Relaxed structures: Fm-3m Pd(100) on Fm-3m K2PtCl6(100)

13 cells of Pd(100) on 2 of K2PtCl6(100), with [05-1] along [001]; the film is strained by −2.8% and −2.8% in the plane and +4.0% along its normal. The learned potential PET-MAD placed the film on the substrate, for up to three pairs of terminations. DFT then relaxed up to 6 Å on each side of the interface, with the rest of the substrate held and the rest of the film rigid, and the same atoms of each slab alone.

The interface (Cl48K16Pd78Pt8), relaxed in r2SCAN+rVV10:
150
Lattice="6.8319 6.8319 0 -6.8319 6.8319 0 0 0 44.8" pbc="T T F"
Cl 3.388 3.41 6.645
Cl 3.388 10.242 6.645
K -3.474 6.827 7.106
K 3.358 6.827 7.106
Cl -1.757 1.769 9.009
Cl 1.751 5.043 9.049
Cl -1.768 5.064 9.011
Cl 5.064 5.064 9.011
Cl -1.757 8.601 9.009
Pt -3.415 10.243 8.998
Pt 3.417 10.243 8.998
Cl 1.751 11.875 9.049
Cl -5.067 8.595 9.059
Cl 1.765 8.595 9.059
Cl -3.391 3.414 11.324
Cl -3.391 10.245 11.324
K 0.003 3.412 11.429
K 0.003 10.244 11.429
K -3.413 6.827 11.507
K 3.419 6.827 11.507
Cl -0.006 6.83 11.554
Cl 6.826 6.83 11.554
Pt 0 0 13.886
Cl -1.645 1.645 13.886
Cl 1.645 1.645 13.886
Cl -5.187 5.187 13.886
Cl -1.645 5.187 13.886
Cl 1.645 5.187 13.886
Cl 5.187 5.187 13.886
Pt 0 6.832 13.886
Cl -1.645 8.477 13.886
Cl 1.645 8.477 13.886
Cl 0 0 16.213
Cl 0 6.832 16.213
K 0 3.416 16.302
K -3.416 6.832 16.302
K 3.416 6.832 16.302
K 0 10.248 16.302
Cl -3.416 3.416 16.39
Cl 3.416 3.416 16.39
Cl -1.771 1.771 18.717
Cl 1.771 1.771 18.717
Pt -3.416 3.416 18.717
Pt 3.416 3.416 18.717
Cl -5.061 5.061 18.717
Cl -1.771 5.061 18.717
Cl 1.771 5.061 18.717
Cl 5.061 5.061 18.717
Cl -1.771 8.602 18.717
Cl 1.771 8.602 18.717
Cl -3.422 3.423 21.044
Cl 3.405 3.406 21.044
K 0.009 3.429 21.077
K 3.421 6.853 21.144
K 0.004 10.255 21.077
K -3.408 6.829 21.173
Cl 0.002 6.849 21.187
Cl -6.73 6.861 21.236
Cl -1.644 1.649 23.508
Cl -1.655 5.205 23.514
Cl 1.688 5.232 23.509
Cl 5.158 5.223 23.457
Pt 0.004 6.842 23.541
Cl -1.689 8.442 23.517
Cl 1.652 8.487 23.531
Pt 0.004 0.003 23.587
Cl -5.17 5.2 23.629
Cl -5.132 8.431 23.662
K 0.026 3.459 25.281
K -0.105 10.243 25.285
Cl 0.034 6.837 25.987
Cl 6.635 6.801 26.021
Pd -1.306 6.602 28.044
Pd 1.43 7.097 28.035
Pd -0.174 1.391 28.062
Pd -3.355 3.44 28.08
Pd 1.896 4.451 28.115
Pd 4.499 5.013 28.094
Pd -3.892 6.052 28.091
Pd 4.022 7.66 28.091
Pd -4.364 8.688 28.085
Pd -1.769 9.248 28.121
Pd 0.332 12.314 28.059
Pd -0.748 3.984 28.194
Pd 0.872 9.713 28.179
Pd -1.781 2.381 30.127
Pd 0.856 2.894 30.123
Pd -2.315 5.028 30.128
Pd 0.331 5.55 30.118
Pd 2.953 6.067 30.109
Pd 5.585 6.592 30.099
Pd -5.454 7.11 30.102
Pd -2.826 7.638 30.113
Pd -0.202 8.15 30.117
Pd 2.439 8.676 30.121
Pd -3.353 10.268 30.128
Pd -0.728 10.805 30.125
Pd 1.903 11.321 30.121
Pd -0.196 1.33 32.144
Pd -0.726 3.961 32.14
Pd 1.902 4.485 32.146
Pd 4.528 5.015 32.147
Pd -3.882 6.064 32.147
Pd -1.251 6.591 32.15
Pd 1.379 7.111 32.148
Pd 4.007 7.638 32.146
Pd -4.401 8.689 32.148
Pd -1.775 9.218 32.147
Pd 0.853 9.741 32.139
Pd 0.323 12.371 32.144
Pd -3.354 3.435 32.154
Pd -1.777 2.383 34.185
Pd 0.851 2.909 34.185
Pd -2.303 5.011 34.185
Pd 0.325 5.537 34.185
Pd 2.953 6.062 34.185
Pd 5.58 6.588 34.185
Pd -5.456 7.113 34.185
Pd -2.828 7.639 34.185
Pd -0.201 8.164 34.185
Pd 2.427 8.69 34.185
Pd -3.354 10.266 34.185
Pd -0.726 10.792 34.185
Pd 1.902 11.317 34.185
Pd -0.205 1.326 36.202
Pd -3.358 3.428 36.202
Pd -0.731 3.954 36.202
Pd 1.897 4.479 36.202
Pd 4.525 5.005 36.202
Pd -3.884 6.056 36.202
Pd -1.256 6.581 36.202
Pd 1.371 7.107 36.202
Pd 3.999 7.633 36.202
Pd -4.409 8.684 36.202
Pd -1.782 9.209 36.202
Pd 0.846 9.735 36.202
Pd 0.32 12.362 36.202
Pd -1.783 2.378 38.21
Pd 0.845 2.904 38.21
Pd -2.308 5.006 38.21
Pd 0.32 5.531 38.21
Pd 2.947 6.057 38.21
Pd 5.575 6.582 38.21
Pd -5.461 7.108 38.21
Pd -2.834 7.633 38.21
Pd -0.206 8.159 38.21
Pd 2.422 8.684 38.21
Pd -3.359 10.261 38.21
Pd -0.732 10.787 38.21
Pd 1.896 11.312 38.21

The strained slab of Fm-3m Pd(100) alone (Pd78), relaxed in r2SCAN+rVV10:
78
Lattice="6.8319 6.8319 0 -6.8319 6.8319 0 0 0 24" pbc="T T F"
Pd -0.202 1.334 6.933
Pd -3.354 3.435 6.934
Pd -0.724 3.961 6.934
Pd 1.905 4.488 6.934
Pd 4.534 5.013 6.935
Pd -3.875 6.064 6.934
Pd -1.249 6.589 6.934
Pd 1.377 7.115 6.934
Pd 4.004 7.639 6.935
Pd -4.407 8.69 6.934
Pd -1.779 9.216 6.935
Pd 0.849 9.742 6.934
Pd 0.329 12.371 6.934
Pd -1.777 2.385 8.943
Pd 0.85 2.911 8.942
Pd -2.301 5.012 8.941
Pd 0.326 5.538 8.942
Pd 2.954 6.064 8.943
Pd 5.582 6.59 8.943
Pd -5.455 7.115 8.942
Pd -2.828 7.64 8.942
Pd -0.2 8.165 8.943
Pd 2.427 8.692 8.943
Pd -3.354 10.268 8.943
Pd -0.725 10.793 8.943
Pd 1.903 11.319 8.942
Pd -0.2 1.334 10.969
Pd -3.354 3.437 10.968
Pd -0.726 3.962 10.968
Pd 1.902 4.487 10.968
Pd 4.53 5.013 10.968
Pd -3.878 6.064 10.968
Pd -1.251 6.589 10.968
Pd 1.376 7.115 10.968
Pd 4.004 7.641 10.969
Pd -4.405 8.691 10.968
Pd -1.778 9.217 10.968
Pd 0.85 9.743 10.969
Pd 0.326 12.37 10.968
Pd -1.777 2.385 13.003
Pd 0.851 2.91 13.003
Pd -2.303 5.013 13.003
Pd 0.325 5.538 13.003
Pd 2.953 6.064 13.003
Pd 5.58 6.589 13.003
Pd -5.456 7.115 13.003
Pd -2.828 7.64 13.003
Pd -0.2 8.166 13.003
Pd 2.427 8.691 13.003
Pd -3.353 10.268 13.003
Pd -0.726 10.793 13.003
Pd 1.902 11.319 13.003
Pd -0.205 1.328 15.02
Pd -3.358 3.43 15.02
Pd -0.73 3.955 15.02
Pd 1.897 4.481 15.02
Pd 4.525 5.006 15.02
Pd -3.884 6.058 15.02
Pd -1.256 6.583 15.02
Pd 1.372 7.109 15.02
Pd 3.999 7.634 15.02
Pd -4.409 8.685 15.02
Pd -1.781 9.211 15.02
Pd 0.846 9.736 15.02
Pd 0.321 12.364 15.02
Pd -1.782 2.38 17.028
Pd 0.845 2.905 17.028
Pd -2.308 5.007 17.028
Pd 0.32 5.533 17.028
Pd 2.947 6.058 17.028
Pd 5.575 6.584 17.028
Pd -5.461 7.109 17.028
Pd -2.833 7.635 17.028
Pd -0.206 8.161 17.028
Pd 2.422 8.686 17.028
Pd -3.359 10.263 17.028
Pd -0.731 10.788 17.028
Pd 1.896 11.314 17.028
